Relaxed structures: P63mc ZnO(0001)B on P-3m1 HfSe2(0001)

4 cells of ZnO(0001)B on 3 of HfSe2(0001), with [2-1-10] along [1-100]; the film is strained by +0.6% and +0.6% in the plane and −0.6% along its normal. The learned potential PET-MAD placed the film on the substrate, for up to three pairs of terminations. DFT then relaxed up to 6 Å on each side of the interface, with the rest of the substrate held and the rest of the film rigid, and the same atoms of each slab alone.

The interface (12 Hf, 36 O, 24 Se and 36 Zn atoms), relaxed in r2SCAN+rVV10:
108
Lattice="0 6.5034 0 -5.6322 -3.2517 0 0 0 60.48" pbc="T T F"
Se -3.757 -2.169 7.273
Se -1.88 1.083 7.273
Se -0.003 4.334 7.273
Hf -3.759 -0.006 8.827
Hf -1.881 3.245 8.827
Hf -0.004 6.497 8.827
Se -1.879 -1.082 10.378
Se -3.756 2.17 10.378
Se -0.002 2.17 10.378
Se -3.755 -2.168 13.484
Se -1.877 1.084 13.484
Se 0 4.336 13.484
Hf -3.755 0 15.039
Hf 0 0 15.039
Hf -1.877 3.252 15.039
Se -1.877 -1.084 16.594
Se -3.755 2.168 16.594
Se 0 2.168 16.594
Se -3.755 -2.168 19.674
Se -1.877 1.084 19.674
Se 0 4.336 19.674
Hf -3.755 0 21.229
Hf 0 0 21.229
Hf -1.877 3.252 21.229
Se -1.877 -1.084 22.784
Se -3.755 2.168 22.784
Se 0 2.168 22.784
Se -3.797 -2.16 25.867
Se -1.865 1.098 25.866
Se -0.008 4.299 25.867
Hf -3.702 0.025 27.416
Hf -1.948 3.287 27.415
Hf -0.019 6.427 27.416
Se -0.012 2.163 28.909
Se -1.889 -1.089 29.017
Se -3.767 2.163 29.008
Zn -0.057 2.169 31.297
O -4.809 -2.608 32.243
O -4.81 0.443 32.243
O -1.818 2.168 32.239
O -1.936 -1.083 32.302
Zn -3.813 2.169 32.608
Zn -3.697 -1.083 32.974
Zn -1.055 0.442 32.974
Zn -1.055 3.895 32.973
O -3.813 2.169 34.686
O -3.815 -1.083 34.925
O -0.997 0.544 34.924
O -0.997 3.794 34.924
Zn -4.732 0.579 35.445
Zn -1.976 2.169 35.446
Zn -4.732 3.76 35.445
Zn -1.936 -1.083 35.493
O -4.752 -2.708 37.436
O -1.936 -1.082 37.436
O -4.752 0.544 37.436
O -1.936 2.17 37.436
Zn -3.813 -1.082 38.041
Zn -0.997 0.544 38.041
Zn -3.813 2.17 38.041
Zn -0.997 3.796 38.041
O -3.813 -1.082 40.02
O -0.997 0.544 40.02
O -3.813 2.17 40.02
O -0.997 3.795 40.02
Zn -4.751 -2.708 40.625
Zn -1.935 -1.082 40.625
Zn -4.751 0.544 40.625
Zn -1.935 2.17 40.625
O -4.752 -2.708 42.605
O -1.936 -1.082 42.605
O -4.752 0.544 42.605
O -1.936 2.17 42.605
Zn -3.813 -1.082 43.209
Zn -0.997 0.544 43.209
Zn -3.813 2.17 43.209
Zn -0.997 3.796 43.209
O -3.813 -1.082 45.189
O -0.997 0.544 45.189
O -3.813 2.17 45.189
O -0.997 3.795 45.189
Zn -4.751 -2.708 45.794
Zn -1.935 -1.082 45.794
Zn -4.751 0.544 45.794
Zn -1.935 2.17 45.794
O -4.752 -2.708 47.774
O -1.936 -1.082 47.774
O -4.752 0.544 47.774
O -1.936 2.17 47.774
Zn -3.813 -1.082 48.378
Zn -0.997 0.544 48.378
Zn -3.813 2.17 48.378
Zn -0.997 3.796 48.378
O -0.996 3.799 50.317
O -3.811 -1.074 50.356
O -1 0.546 50.356
O -3.81 2.169 50.355
Zn -4.75 -2.705 50.88
Zn -4.801 0.547 51.016
Zn -1.91 2.214 51.013
Zn -1.91 5.38 51.018
O -1.944 2.154 52.95
O -4.747 -2.699 52.969
O -1.951 -1.047 52.953
O -4.724 0.556 52.953
Zn -3.798 -1.043 53.215
Zn -1.025 0.551 53.212
Zn -3.789 2.149 53.214

The strained slab of P63mc ZnO(0001)B alone (36 O and 36 Zn atoms), relaxed in r2SCAN+rVV10:
72
Lattice="0 6.5034 0 -5.6322 -3.2517 0 0 0 35.84" pbc="T T F"
Zn -2.878 0.546 6.985
O -1.995 -0.983 7.823
O -4.643 0.546 7.823
O -1.995 2.074 7.823
O -4.755 -2.706 7.92
Zn -1 3.797 8.218
Zn -3.881 -1.191 8.597
Zn -0.872 0.546 8.597
Zn -3.88 2.282 8.597
O -1 3.797 10.284
O -3.814 -1.076 10.536
O -1.005 0.545 10.536
O -3.814 2.167 10.536
Zn -4.755 -2.707 11.119
Zn -4.797 0.545 11.074
Zn -1.917 2.208 11.074
Zn -1.917 5.386 11.074
O -4.754 -2.706 13.054
O -1.938 -1.081 13.054
O -4.754 0.545 13.054
O -1.938 2.171 13.054
Zn -3.816 -1.08 13.658
Zn -1 0.545 13.658
Zn -3.816 2.171 13.658
Zn -1 3.797 13.658
O -3.815 -1.081 15.638
O -0.999 0.545 15.638
O -3.815 2.171 15.638
O -0.999 3.797 15.638
Zn -4.753 -2.706 16.243
Zn -1.937 -1.081 16.243
Zn -4.753 0.545 16.243
Zn -1.937 2.171 16.243
O -4.754 -2.706 18.223
O -1.938 -1.081 18.223
O -4.754 0.545 18.223
O -1.938 2.171 18.223
Zn -3.816 -1.08 18.827
Zn -1 0.545 18.827
Zn -3.816 2.171 18.827
Zn -1 3.797 18.827
O -3.815 -1.081 20.806
O -0.999 0.545 20.806
O -3.815 2.171 20.806
O -0.999 3.797 20.806
Zn -4.753 -2.706 21.412
Zn -1.937 -1.081 21.412
Zn -4.753 0.545 21.412
Zn -1.937 2.171 21.412
O -4.754 -2.706 23.392
O -1.938 -1.081 23.392
O -4.754 0.545 23.392
O -1.938 2.171 23.392
Zn -3.816 -1.08 23.996
Zn -1 0.545 23.996
Zn -3.816 2.171 23.996
Zn -1 3.797 23.996
O -0.999 3.8 25.934
O -3.813 -1.073 25.973
O -1.002 0.547 25.973
O -3.812 2.17 25.973
Zn -4.752 -2.703 26.498
Zn -4.803 0.548 26.634
Zn -1.912 2.215 26.63
Zn -1.913 5.382 26.635
O -4.75 -2.698 28.586
O -1.953 -1.045 28.571
O -4.726 0.557 28.571
O -1.946 2.156 28.567
Zn -3.8 -1.041 28.833
Zn -1.028 0.553 28.83
Zn -3.792 2.15 28.831

The interface (12 Hf, 36 O, 24 Se and 36 Zn atoms), relaxed in r2SCAN+rVV10:
108
Lattice="0 6.5034 0 -5.6322 -3.2517 0 0 0 60.48" pbc="T T F"
Se -3.757 -2.169 6.927
Se -1.88 1.083 6.927
Se -0.003 4.334 6.927
Hf -3.759 -0.006 8.481
Hf -1.881 3.245 8.481
Hf -0.004 6.497 8.481
Se -1.879 -1.082 10.032
Se -3.756 2.17 10.032
Se -0.002 2.17 10.032
Se -3.755 -2.168 13.138
Se -1.877 1.084 13.138
Se 0 4.336 13.138
Hf -3.755 0 14.693
Hf 0 0 14.693
Hf -1.877 3.252 14.693
Se -1.877 -1.084 16.248
Se -3.755 2.168 16.248
Se 0 2.168 16.248
Se -3.755 -2.168 19.329
Se -1.877 1.084 19.329
Se 0 4.336 19.329
Hf -3.755 0 20.884
Hf 0 0 20.884
Hf -1.877 3.252 20.884
Se -1.877 -1.084 22.439
Se -3.755 2.168 22.439
Se 0 2.168 22.439
Se -3.743 -2.158 25.514
Se -1.881 1.074 25.514
Se -0.013 4.349 25.514
Hf -5.623 -3.239 27.066
Hf -3.77 0.009 27.067
Hf -1.877 3.242 27.067
Se -3.757 2.172 28.597
Se -0.002 2.172 28.59
Se -1.879 -1.079 28.695
O -4.721 -2.675 31.223
O -4.734 0.508 31.222
O -1.85 2.155 31.224
Zn -2.961 0.752 31.726
Zn -5.396 2.17 31.725
Zn -0.013 2.164 31.731
Zn -2.95 3.567 31.725
O -2.824 0.522 33.675
O -2.82 3.803 33.674
O -0.032 5.418 33.674
O -0.014 2.164 33.755
Zn -4.712 -2.702 34.303
Zn -1.892 -1.088 34.31
Zn -4.716 0.529 34.303
Zn -1.879 2.162 34.303
O -4.708 -2.713 36.274
O -1.892 -1.087 36.274
O -4.708 0.538 36.274
O -1.892 2.164 36.274
Zn -2.83 0.539 36.879
Zn -0.014 2.164 36.879
Zn -2.83 3.79 36.879
Zn -0.014 5.416 36.879
O -2.831 0.538 38.859
O -0.015 2.164 38.859
O -2.831 3.79 38.859
O -0.015 5.416 38.859
Zn -4.708 -2.713 39.464
Zn -1.893 -1.087 39.464
Zn -4.708 0.539 39.464
Zn -1.893 2.164 39.464
O -4.708 -2.713 41.443
O -1.892 -1.087 41.443
O -4.708 0.538 41.443
O -1.892 2.164 41.443
Zn -2.83 0.539 42.048
Zn -0.014 2.164 42.048
Zn -2.83 3.79 42.048
Zn -0.014 5.416 42.048
O -2.831 0.538 44.028
O -0.015 2.164 44.028
O -2.831 3.79 44.028
O -0.015 5.416 44.028
Zn -4.708 -2.713 44.633
Zn -1.893 -1.087 44.633
Zn -4.708 0.539 44.633
Zn -1.893 2.164 44.633
O -4.708 -2.713 46.612
O -1.892 -1.087 46.612
O -4.708 0.538 46.612
O -1.892 2.164 46.612
Zn -2.83 0.539 47.217
Zn -0.014 2.164 47.217
Zn -2.83 3.79 47.217
Zn -0.014 5.416 47.217
O -5.618 -1.036 49.199
O -2.886 0.541 49.199
O -5.619 2.118 49.199
O -2.83 3.793 49.163
Zn -4.739 -2.712 49.716
Zn -1.876 -1.058 49.72
Zn -1.877 2.14 49.72
Zn -4.708 0.541 50.047
O -1.909 2.201 51.671
O -4.673 3.795 51.668
O -1.909 5.39 51.671
Zn -2.831 3.795 51.915
O -4.707 0.545 52.119
Zn -2.643 0.544 52.545
Zn -0.107 2.007 52.544
Zn -0.108 5.583 52.547
O -0.954 0.544 53.562

The strained slab of P63mc ZnO(0001)B alone (36 O and 36 Zn atoms), relaxed in r2SCAN+rVV10:
72
Lattice="0 6.5034 0 -5.6322 -3.2517 0 0 0 35.84" pbc="T T F"
O -4.724 -2.683 6.733
O -4.723 0.512 6.733
O -1.858 2.166 6.733
Zn -0.013 2.167 7.22
Zn -2.967 0.779 7.288
Zn -5.37 2.166 7.288
Zn -2.969 3.552 7.287
O -2.822 0.528 9.23
O -2.823 3.803 9.229
O -0.027 5.418 9.23
O -0.013 2.166 9.272
Zn -4.718 -2.693 9.853
Zn -1.891 -1.086 9.857
Zn -4.718 0.521 9.853
Zn -1.869 2.166 9.852
O -4.707 -2.712 11.824
O -1.891 -1.086 11.824
O -4.707 0.54 11.824
O -1.891 2.166 11.824
Zn -2.829 0.54 12.429
Zn -0.013 2.166 12.429
Zn -2.829 3.792 12.429
Zn -0.013 5.417 12.429
O -2.83 0.54 14.409
O -0.014 2.166 14.409
O -2.83 3.792 14.409
O -0.014 5.417 14.409
Zn -4.707 -2.712 15.013
Zn -1.891 -1.086 15.013
Zn -4.707 0.54 15.013
Zn -1.891 2.166 15.013
O -4.707 -2.712 16.993
O -1.891 -1.086 16.993
O -4.707 0.54 16.993
O -1.891 2.166 16.993
Zn -2.829 0.54 17.598
Zn -0.013 2.166 17.598
Zn -2.829 3.792 17.598
Zn -0.013 5.417 17.598
O -2.83 0.54 19.578
O -0.014 2.166 19.578
O -2.83 3.792 19.578
O -0.014 5.417 19.578
Zn -4.707 -2.712 20.182
Zn -1.891 -1.086 20.182
Zn -4.707 0.54 20.182
Zn -1.891 2.166 20.182
O -4.707 -2.712 22.162
O -1.891 -1.086 22.162
O -4.707 0.54 22.162
O -1.891 2.166 22.162
Zn -2.829 0.54 22.767
Zn -0.013 2.166 22.767
Zn -2.829 3.792 22.767
Zn -0.013 5.417 22.767
O -5.617 -1.035 24.748
O -2.885 0.542 24.749
O -5.618 2.119 24.748
O -2.829 3.795 24.712
Zn -4.738 -2.71 25.266
Zn -1.875 -1.057 25.269
Zn -1.876 2.142 25.269
Zn -4.707 0.542 25.596
O -1.908 2.202 27.22
O -4.671 3.796 27.218
O -1.908 5.392 27.221
Zn -2.83 3.796 27.465
O -4.706 0.547 27.668
Zn -2.642 0.545 28.095
Zn -0.106 2.009 28.093
Zn -0.107 5.585 28.096
O -0.953 0.546 29.112
